Relaxed structures from a DFT study of the aqueous equilibrium [MoO(O2)2(H2O)2] + H2O2 ⇌ [MoO(H2O2)(O2)2(H2O)] + H2O; ligand, in any protonation state: peroxide

They can include metastable forms and fragments. Learned potentials proposed many of the starting structures.

A dissolved species (4 H, 1 Mo and 8 O atoms, singlet), relaxed in B3LYP-D4 in a continuum of water:
13
pbc="F F F"
Mo -1.081 0.526 0.357
O 1.759 -1 -0.692
O 0.637 -1.419 0.1
O -1.537 -0.407 -1.281
O -2.225 -0.949 -0.132
O -1.025 -0.134 2.17
O 0.105 0.722 1.878
O 0.489 1.335 -0.844
O -2.063 1.881 0.393
H 1.756 -1.653 -1.418
H 1.055 -1.637 0.955
H 1.171 0.634 -1.023
H 0.959 2.099 -0.461

A dissolved species (6 H, 1 Mo and 9 O atoms, singlet), relaxed in B3LYP-D4 in a continuum of water:
16
pbc="F F F"
Mo -0.518 0.834 -0.266
O -2.034 -1.49 0.831
O -1.737 -0.105 1.038
O 1.297 1.059 -1.13
O 1.953 -0.077 -1.709
O 0.012 2.651 0.18
O -1.1 2.221 0.966
O 0.965 0.233 1.485
O -1.545 1.053 -1.574
O -0.126 -1.16 -0.819
H -2.805 -1.469 0.232
H 2.785 -0.11 -1.201
H 0.66 -0.493 2.053
H 1.866 -0.002 1.212
H 0.813 -1.304 -1.088
H -0.484 -1.842 -0.211

A dissolved species (4 H, 1 Mo and 8 O atoms, singlet), relaxed in B3LYP-D4 in a continuum of water:
13
pbc="F F F"
Mo 0.816 0.472 -0.606
O 2.409 -0.371 0.078
O 1.79 0.489 1.063
O 0.642 -0.947 -1.903
O -0.631 -0.303 -1.665
O -1.358 -2.019 0.297
O -0.219 -1.357 0.873
O -0.753 1.54 0.387
O 1.353 1.8 -1.468
H -1.451 -1.51 -0.544
H -0.594 -0.929 1.666
H -0.485 2.114 1.129
H -1.519 1.02 0.692

A dissolved species (6 H, 1 Mo and 9 O atoms, singlet), relaxed in B3LYP-D4 in a continuum of water:
16
pbc="F F F"
Mo -0.59 0.893 -0.317
O -1.93 -1.41 1.045
O -1.73 0.008 1.092
O 1.14 1.025 -1.354
O 1.686 -0.153 -1.963
O 0.079 2.679 0.073
O -0.969 2.305 0.968
O 1.022 0.18 1.263
O -1.723 1.198 -1.517
O -0.389 -1.109 -0.928
H -1.568 -1.694 1.905
H 2.544 -0.239 -1.504
H 0.748 -0.533 1.863
H 1.875 -0.099 0.891
H 0.518 -1.303 -1.267
H -0.713 -1.747 -0.25

A dissolved species (4 H, 1 Mo and 8 O atoms, singlet), relaxed in B3LYP-D4 in a continuum of water:
13
pbc="F F F"
Mo 0.406 -0.598 -0.021
O -0.346 -2.164 0.77
O 0.929 -2.448 0.143
O 1.258 0.239 1.465
O 2.24 -0.109 0.451
O 0.932 -0.684 -1.899
O -0.502 -0.541 -1.697
O 0.399 1.607 -0.558
O -1.439 0.102 0.893
H -2.205 -0.498 0.835
H -0.29 1.884 -1.185
H 0.371 2.229 0.188
H -1.753 0.981 0.615

A dissolved species (2 H, 1 Mo and 7 O atoms, singlet), relaxed in B3LYP-D4 in a continuum of water:
10
pbc="F F F"
Mo -0.187 -0.123 -0.413
O 1.566 -0.573 -0.894
O 0.632 -1.217 -1.801
O -0.738 1.663 -0.53
O -0.998 0.989 -1.791
O -1.063 -1.22 0.819
O -1.753 -1.281 -0.461
O 0.854 0.638 1.306
H 0.317 1.139 1.949
H 1.37 -0.014 1.816

A dissolved species (2 H, 1 Mo and 7 O atoms, singlet), relaxed in B3LYP-D4 in a continuum of water:
10
pbc="F F F"
Mo -0.359 0.263 -0.146
O -1.579 -0.083 -1.626
O -0.915 -1.257 -1.085
O -0.773 0.424 1.673
O -1.84 1.005 0.877
O 1.149 1.168 -0.779
O -0.016 2.034 -0.884
O 1.059 -1.153 0.625
H 1.666 -1.552 -0.027
H 1.607 -0.85 1.373

A dissolved species with 12 outer waters (28 H, 1 Mo and 20 O atoms, singlet), relaxed in B3LYP-D4 in a continuum of water:
49
pbc="F F F"
Mo -2.031 -0.074 1.263
O 1.032 -0.598 0.119
O 0.057 -1.354 0.855
O -2.241 -0.816 -0.546
O -2.744 -1.697 0.479
O -1.858 -0.987 2.953
O -1.033 0.203 2.907
O -0.767 1.304 0.357
O -3.365 0.926 1.431
H 1.404 -1.287 -0.511
H 0.565 -1.581 1.702
H -0.033 0.805 -0.081
H -0.253 2.002 1.016
O 1.239 4.678 -0.031
H 2.194 4.785 -0.16
H 0.888 4.396 -0.914
O 2.769 -3.62 1.045
H 3.73 -3.63 0.92
H 2.404 -3.326 0.185
O 1.739 -2.591 -1.45
H 2.457 -2.438 -2.085
H 0.903 -2.491 -1.967
O -0.605 -1.71 -2.642
H -0.159 -0.883 -2.886
H -1.115 -1.471 -1.836
O -2.706 -1.247 -4.485
H -1.941 -1.505 -3.923
H -2.31 -0.859 -5.281
O 0.169 3.929 -2.45
H 0.73 3.29 -2.914
H -0.683 3.45 -2.285
O -2.144 2.701 -1.694
H -1.737 2.232 -0.939
H -2.677 2.005 -2.145
O -3.692 0.544 -2.56
H -3.392 -0.006 -3.319
H -3.379 0.042 -1.781
O 0.525 2.829 1.79
H 0.859 3.523 1.157
H 1.293 2.242 1.997
O 0.336 -2.736 5.159
H 0.987 -3.166 5.733
H 0.846 -2.468 4.362
O 1.637 -1.917 2.844
H 2.118 -1.066 2.875
H 2.186 -2.528 2.288
O 2.394 0.803 2.143
H 2.079 0.347 1.333
H 3.324 1.017 1.97

A dissolved species with 12 outer waters (28 H, 1 Mo and 20 O atoms, singlet), relaxed in B3LYP-D4 in a continuum of water:
49
pbc="F F F"
Mo -1.985 0.82 0.169
O 0.287 -1.527 0.49
O -0.897 -1.153 1.215
O -2.194 -0.598 -1.149
O -3.318 -0.53 -0.245
O -2.701 0.982 1.948
O -1.365 1.534 1.865
O 0.009 0.846 -0.486
O -2.519 2.189 -0.648
H -0.014 -2.348 -0.025
H -0.532 -0.978 2.166
H 0.381 -0.066 -0.307
H 0.625 1.526 0
O -0.009 -0.691 3.562
H 0.51 0.149 3.498
H 0.646 -1.374 3.844
O 0.424 -0.866 -4.51
H 1.326 -1.219 -4.478
H 0.477 0.007 -4.052
O 2.009 -2.483 4.168
H 2.411 -2.288 3.286
H 1.749 -3.416 4.128
O 1.423 1.648 3.354
H 1.463 1.99 2.432
H 2.347 1.541 3.622
O -0.941 3.888 -2.39
H -0.405 3.155 -2.765
H -1.656 3.425 -1.917
O -3.186 -3.402 0.346
H -3.297 -2.435 0.287
H -2.296 -3.554 -0.032
O 1.483 2.539 0.695
H 2.389 2.519 0.349
H 1.105 3.428 0.424
O -0.59 -3.572 -0.85
H -0.786 -3.251 -1.773
H -0.028 -4.357 -0.938
O 0.321 4.777 -0.124
H 0.916 5.512 -0.338
H -0.097 4.516 -0.985
O 2.832 -1.616 1.707
H 1.948 -1.582 1.283
H 3.357 -2.206 1.145
O 0.523 1.571 -3.146
H 1.455 1.839 -3.171
H 0.377 1.257 -2.227
O -1.385 -2.446 -3.156
H -1.881 -1.792 -2.63
H -0.71 -1.907 -3.638
